Relaxed surfaces of Sc5S2Se6 (R-3m)

Miller indices refer to the conventional cell with roughly a = 7.6 Å, c = 18.6 Å. A slab's termination, or an adsorbate's site, needn't be the most stable one. Unless it was free, the lattice is the bulk crystal's, which may come from another functional.

A (01-12) slab (4 S, 10 Sc and 12 Se atoms), relaxed in RPBE with the first 13 atoms held:
26
Lattice="7.6862 0 0 0 7.8195 0 0 0 23.318" pbc="T T F"
S 0 3.702 10.01
Se 0 0.054 10.206
Sc 1.922 2.021 10.199
Sc 5.765 2.021 10.199
Se 3.843 3.988 10.192
S 3.843 0.34 10.387
Sc 0 0.132 12.939
Sc 3.843 0.132 12.939
Se 1.911 2.088 12.948
Se 5.776 2.088 12.948
Sc 3.843 4.042 12.939
Se 1.911 5.996 12.931
Se 5.776 5.996 12.931
Se 1.846 5.758 7.026
Se 5.84 5.758 7.026
Se 1.92 1.943 7.381
Se 5.766 1.943 7.381
Sc 0 3.849 7.602
Sc 3.843 4.079 7.568
Sc 0 7.641 7.59
Sc 2.129 6.141 15.525
Sc 5.557 6.141 15.525
S 3.843 0.051 15.648
Se 3.843 4.168 15.701
Se 0 0.189 15.856
S 0 5.987 16.948

A (01-12) slab with H added as an adsorbate (1 H, 4 S, 10 Sc and 12 Se atoms), relaxed in RPBE with the first 13 atoms held:
27
Lattice="7.6862 0 0 0 7.8195 0 0 0 23.318" pbc="T T F"
Se 1.846 5.758 5.776
Se 5.84 5.758 5.776
Se 1.92 1.943 6.131
Se 5.766 1.943 6.131
Sc 3.843 4.079 6.318
Sc 0 7.641 6.34
Sc 0 3.849 6.352
S 0 3.702 8.76
Sc 1.922 2.021 8.949
Sc 5.765 2.021 8.949
Se 3.843 3.988 8.942
Se 0 0.054 8.956
S 3.843 0.34 9.137
Sc 3.843 0.172 11.678
Se 1.915 2.103 11.684
Se 5.772 2.103 11.684
Se 1.911 6.004 11.678
Se 5.775 6.004 11.678
Sc 0 0.155 11.787
Sc 3.843 4.056 11.801
Sc 1.981 6.123 14.323
Sc 5.704 6.124 14.323
Se 0 0.176 14.38
Se 3.843 4.172 14.425
S 3.843 7.779 14.36
H 7.682 3.597 15.316
S 7.685 4.921 15.619

A (01-12) slab with H added as an adsorbate (1 H, 4 S, 10 Sc and 12 Se atoms), relaxed in RPBE with the first 13 atoms held:
27
Lattice="7.6862 0 0 0 7.8195 0 0 0 23.318" pbc="T T F"
Se 1.846 5.758 5.776
Se 5.84 5.758 5.776
Se 1.92 1.943 6.131
Se 5.766 1.943 6.131
Sc 3.843 4.079 6.318
Sc 0 7.641 6.34
Sc 0 3.849 6.352
S 0 3.702 8.76
Sc 1.922 2.021 8.949
Sc 5.765 2.021 8.949
Se 3.843 3.988 8.942
Se 0 0.054 8.956
S 3.843 0.34 9.137
Sc 3.844 0.179 11.671
Se 1.915 2.106 11.69
Se 5.773 2.105 11.689
Se 1.912 6.004 11.679
Se 5.777 6.003 11.678
Sc 0.002 0.158 11.773
Sc 3.845 4.055 11.802
Sc 1.981 6.133 14.315
Sc 5.708 6.135 14.313
Se 0 0.189 14.36
Se 3.847 4.187 14.427
S 3.845 7.777 14.38
S 0 4.763 15.577
H 7.679 5.61 16.637

A (01-12) slab (4 S, 10 Sc and 12 Se atoms), relaxed in RPBE with the first 13 atoms held:
26
Lattice="7.6862 0 0 0 7.8195 0 0 0 23.318" pbc="T T F"
Se 1.846 5.758 5.776
Se 5.84 5.758 5.776
Se 1.92 1.943 6.131
Se 5.766 1.943 6.131
Sc 3.843 4.079 6.318
Sc 0 7.641 6.34
Sc 0 3.849 6.352
S 0 3.702 8.76
Sc 1.922 2.021 8.949
Sc 5.765 2.021 8.949
Se 3.843 3.988 8.942
Se 0 0.054 8.956
S 3.843 0.34 9.137
Sc 0 0.112 11.615
Sc 3.843 0.204 11.588
Se 1.879 2.083 11.739
Se 5.807 2.083 11.739
Sc 3.843 4.012 11.726
Se 1.91 5.997 11.66
Se 5.776 5.998 11.66
Sc 2.127 6.187 14.246
Sc 5.559 6.187 14.246
S 3.843 0.087 14.358
Se 3.843 4.202 14.447
Se 0 0.204 14.569
S 7.685 6.011 15.678

A (01-12) slab with OH added as an adsorbate (1 H, 1 O, 4 S, 10 Sc and 12 Se atoms), relaxed in RPBE with the first 13 atoms held:
28
Lattice="7.6862 0 0 0 7.8195 0 0 0 23.318" pbc="T T F"
S 0 5.987 5.12
Se 0 0.189 6.212
S 3.843 0.051 6.42
Se 3.843 4.168 6.367
Sc 2.129 6.141 6.543
Sc 5.557 6.141 6.543
Sc 0 0.132 9.129
Sc 3.843 0.132 9.129
Se 1.911 2.088 9.12
Se 5.776 2.088 9.12
Sc 3.843 4.042 9.129
Se 1.911 5.996 9.137
Se 5.776 5.996 9.137
S 3.842 0.26 11.638
Se 0 0.005 11.794
Se 3.842 3.959 11.836
Sc 1.91 1.923 11.897
Sc 5.774 1.921 11.897
S 7.684 3.656 11.956
Sc 7.683 3.902 14.385
Sc 3.84 4.041 14.462
Se 1.942 2.004 14.645
Se 5.741 2.001 14.647
Se 1.878 5.719 15.006
Se 5.798 5.715 15.001
Sc 7.684 7.72 15.161
O 0.016 0.154 16.993
H 0.239 7.621 17.863

A (01-12) slab with OH added as an adsorbate (1 H, 1 O, 4 S, 10 Sc and 12 Se atoms), relaxed in RPBE with the first 13 atoms held:
28
Lattice="7.6862 0 0 0 7.8195 0 0 0 23.318" pbc="T T F"
Se 1.846 5.758 5.776
Se 5.84 5.758 5.776
Se 1.92 1.943 6.131
Se 5.766 1.943 6.131
Sc 3.843 4.079 6.318
Sc 0 7.641 6.34
Sc 0 3.849 6.352
S 0 3.702 8.76
Sc 1.922 2.021 8.949
Sc 5.765 2.021 8.949
Se 3.843 3.988 8.942
Se 0 0.054 8.956
S 3.843 0.34 9.137
Sc -0.001 0.055 11.625
Se 1.922 6.014 11.635
Se 5.767 6.013 11.634
Sc 3.844 0.139 11.711
Se 1.89 2.074 11.709
Se 5.796 2.076 11.707
Sc 3.842 4.023 11.789
H 0.004 4.246 13.264
O 0.002 4.824 14.046
Sc 1.757 6.015 14.341
Sc 5.932 6.009 14.341
S 3.848 7.582 14.311
Se 0.003 0.507 14.421
Se 3.843 4.217 14.438
S 0.003 6.865 16.124

A (01-12) slab with OH added as an adsorbate (1 H, 1 O, 4 S, 10 Sc and 12 Se atoms), relaxed in RPBE with the first 13 atoms held:
28
Lattice="7.6862 0 0 0 7.8195 0 0 0 23.318" pbc="T T F"
Se 1.846 5.758 5.776
Se 5.84 5.758 5.776
Se 1.92 1.943 6.131
Se 5.766 1.943 6.131
Sc 3.843 4.079 6.318
Sc 0 7.641 6.34
Sc 0 3.849 6.352
S 0 3.702 8.76
Sc 1.922 2.021 8.949
Sc 5.765 2.021 8.949
Se 3.843 3.988 8.942
Se 0 0.054 8.956
S 3.843 0.34 9.137
Se 1.924 6.005 11.646
Se 5.762 6.009 11.65
Sc -0.001 0.11 11.7
Sc 3.842 0.171 11.674
Se 1.887 2.09 11.71
Se 5.797 2.087 11.71
Sc 3.845 4.068 11.835
O 7.684 7.623 13.779
H 0.001 0.608 14.328
Sc 1.889 6.201 14.328
Sc 5.8 6.207 14.334
S 3.84 0.013 14.35
Se 3.843 4.318 14.446
S 7.684 4.433 14.643
Se 0.009 5.813 16.413

A (01-12) slab (4 S, 10 Sc and 12 Se atoms), relaxed in RPBE with the first 13 atoms held:
26
Lattice="7.6862 0 0 0 7.8195 0 0 0 23.318" pbc="T T F"
S 0 5.987 5.12
Se 0 0.189 6.212
S 3.843 0.051 6.42
Se 3.843 4.168 6.367
Sc 2.129 6.141 6.543
Sc 5.557 6.141 6.543
Sc 0 0.132 9.129
Sc 3.843 0.132 9.129
Se 1.911 2.088 9.12
Se 5.776 2.088 9.12
Sc 3.843 4.042 9.129
Se 1.911 5.996 9.137
Se 5.776 5.996 9.137
S 3.843 0.277 11.631
Se 0 7.793 11.821
Sc 1.946 1.957 11.908
Sc 5.74 1.957 11.908
S 0 3.651 11.925
Se 3.843 3.985 11.853
Sc 0 3.864 14.341
Sc -0.001 7.624 14.432
Sc 3.843 4.082 14.456
Se 1.906 1.949 14.67
Se 5.78 1.949 14.67
Se 1.846 5.754 14.98
Se 5.84 5.754 14.98

A (01-12) slab (4 S, 10 Sc and 12 Se atoms), relaxed in r2SCAN+rVV10 with the first 13 atoms held:
26
Lattice="7.5401 0 0 0 7.601 0 0 0 23.104" pbc="T T F"
S 0 3.626 10.016
Sc 1.885 1.931 10.158
Sc 5.655 1.931 10.158
Se 3.77 3.876 10.155
Se 0 7.586 10.162
S 3.77 0.235 10.301
Sc 0 0.061 12.835
Sc 3.77 0.061 12.835
Sc 3.77 3.861 12.835
Se 1.86 5.741 12.803
Se 5.68 5.741 12.803
Se 1.86 1.981 12.867
Se 5.68 1.981 12.867
Se 1.834 5.634 7.072
Se 5.706 5.634 7.072
Se 1.89 1.886 7.39
Se 5.65 1.886 7.39
Sc 0 3.779 7.625
Sc 3.77 3.944 7.569
Sc 0 7.461 7.577
Sc 2.076 5.878 15.375
Sc 5.464 5.878 15.375
S 3.77 0 15.481
Se 3.77 3.934 15.56
Se 0 0.128 15.696
S 0 5.746 16.81

A (01-12) slab (8 S, 20 Sc and 24 Se atoms), relaxed in r2SCAN+rVV10 with the first 12 atoms held:
52
Lattice="7.601 0 0 0 15.0802 0 0 0 25.6058" pbc="T T F"
S 7.488 3.77 12.803
S 7.488 11.31 12.803
Se 0.136 0 12.942
Sc 5.792 1.885 12.946
Se 3.846 3.77 12.949
Sc 5.792 5.655 12.946
Se 0.136 7.54 12.942
Sc 5.792 9.425 12.946
Se 3.846 11.31 12.949
Sc 5.792 13.195 12.946
S 4.096 0 13.088
S 4.096 7.54 13.088
S 1.938 0 6.294
Se 7.574 0 7.447
Se 0.394 7.54 7.44
Se 3.759 3.766 7.52
Se 3.759 11.314 7.52
S 0.076 3.731 7.685
S 0.076 11.349 7.685
Sc 1.817 2.053 7.759
Sc 1.769 5.406 7.792
Sc 1.769 9.675 7.792
Sc 1.817 13.027 7.759
Se 5.756 1.828 10.205
Sc 3.904 3.767 10.234
Se 5.754 5.69 10.208
Sc 0.069 7.54 10.218
Se 5.754 9.391 10.208
Sc 3.904 11.313 10.234
Se 5.756 13.252 10.205
Se 2.006 1.847 10.318
Se 1.983 5.654 10.334
Se 1.983 9.426 10.334
Se 2.006 13.233 10.318
Sc 0.094 0 10.35
Sc 0.014 3.753 10.382
Sc 0.014 11.327 10.382
Sc 3.806 0 15.487
Sc 3.884 3.844 15.53
Sc 0.334 7.54 15.509
Sc 3.998 7.54 15.49
Sc 3.884 11.236 15.53
Sc 0.172 0 15.582
Se 5.759 1.859 15.74
Se 5.907 5.654 15.714
Se 5.907 9.427 15.714
Se 5.759 13.222 15.74
Se 1.918 2.146 15.782
Se 1.918 12.934 15.782
Se 2.154 5.735 16.069
Se 2.154 9.345 16.069
S 2.009 0 17.208

A (02-21) slab (16 S, 40 Sc and 48 Se atoms), relaxed in r2SCAN+rVV10:
104
Lattice="13.2002 0 0 4.307 14.4521 0 0 0 27.7651" pbc="T T F"
S 6.538 13.792 7.374
Se 10.96 6.598 7.699
Se 11.951 2.347 7.83
Se 14 9.571 7.824
Se 15.276 13.197 7.858
Sc 13.139 0.057 7.957
S 4.455 6.55 7.977
Se 5.224 2.233 8.169
Se 7.462 9.739 8.216
Sc 13.417 11.698 9.004
Sc 9.987 0.888 9.12
Sc 10.99 4.34 9.105
Sc 3.088 1.023 9.196
Sc 4.173 4.359 9.224
Sc 12.265 8.388 9.17
Sc 5.392 8.544 9.238
Sc 6.31 11.925 9.218
Se 8.735 3.224 9.596
Se 12.034 14.037 9.584
Se 9.643 6.788 9.71
Se 10.956 10.569 9.725
Se 3.15 6.923 9.805
S 2.194 3.175 9.93
S 4.408 10.606 9.991
Se 5.172 14.204 10.308
Sc 6.525 1.847 10.447
Sc 8.716 9.386 10.52
Se 4.39 0.572 11.44
S 10.781 0.703 11.363
Se 5.529 4.228 11.42
Se 12.161 4.255 11.355
Se 6.618 7.889 11.43
S 12.986 7.922 11.419
Se 14.315 11.427 11.415
Se 7.655 11.588 11.478
Sc 13.076 13.743 12.133
Sc 9.838 2.954 12.155
Sc 11.012 6.561 12.231
Sc 12.027 10.189 12.233
Sc 4.482 6.516 12.318
Sc 3.317 2.917 12.399
Sc 5.488 10.198 12.438
Sc 6.543 13.81 12.465
Se 7.627 1.627 12.906
S 8.995 5.212 12.957
Se 2.211 5.287 13.032
Se 3.267 8.812 13.049
Se 9.797 8.859 12.977
S 11.122 12.401 13.025
Se 1.097 1.648 13.189
Se 4.334 12.477 13.21
Sc 13.216 3.961 13.866
Sc 15.324 11.128 13.858
Se 11.007 2.612 14.513
Se 14.243 13.441 14.534
S 4.218 2.688 14.698
Se 5.543 6.23 14.746
Se 12.074 6.277 14.674
Se 13.129 9.803 14.691
S 6.345 9.877 14.766
Se 7.713 13.462 14.818
Sc 8.798 1.279 15.258
Sc 9.852 4.891 15.285
Sc 12.023 12.173 15.324
Sc 10.858 8.573 15.405
Sc 3.313 4.9 15.49
Sc 4.328 8.528 15.492
Sc 2.265 1.347 15.59
Sc 5.502 12.135 15.569
Se 7.686 3.501 16.246
Se 6.643 0.065 16.283
Se 14.226 3.662 16.309
S 2.354 7.167 16.304
Se 8.722 7.2 16.293
Se 9.811 10.861 16.303
Se 16.38 10.834 16.368
S 4.559 14.386 16.361
Sc 6.624 5.704 17.203
Sc 8.815 13.243 17.277
Se 10.168 0.885 17.415
S 10.933 4.484 17.732
S 13.146 11.914 17.793
Se 12.19 8.166 17.918
Se 4.384 4.52 17.998
Se 5.697 8.301 18.013
Se 3.306 1.052 18.139
Se 6.605 11.865 18.127
Sc 9.03 3.164 18.505
Sc 9.949 6.546 18.485
Sc 11.167 10.73 18.5
Sc 12.252 14.066 18.528
Sc 3.075 6.701 18.553
Sc 4.351 10.749 18.618
Sc 5.353 14.201 18.603
Sc 1.923 3.391 18.72
Se 7.878 5.351 19.508
Se 10.116 12.856 19.555
S 10.885 8.539 19.746
Sc 11.095 0.58 19.766
Se 13.264 1.892 19.866
Se 14.54 5.518 19.899
Se 16.589 12.742 19.894
Se 4.38 8.491 20.024
S 8.802 1.297 20.349
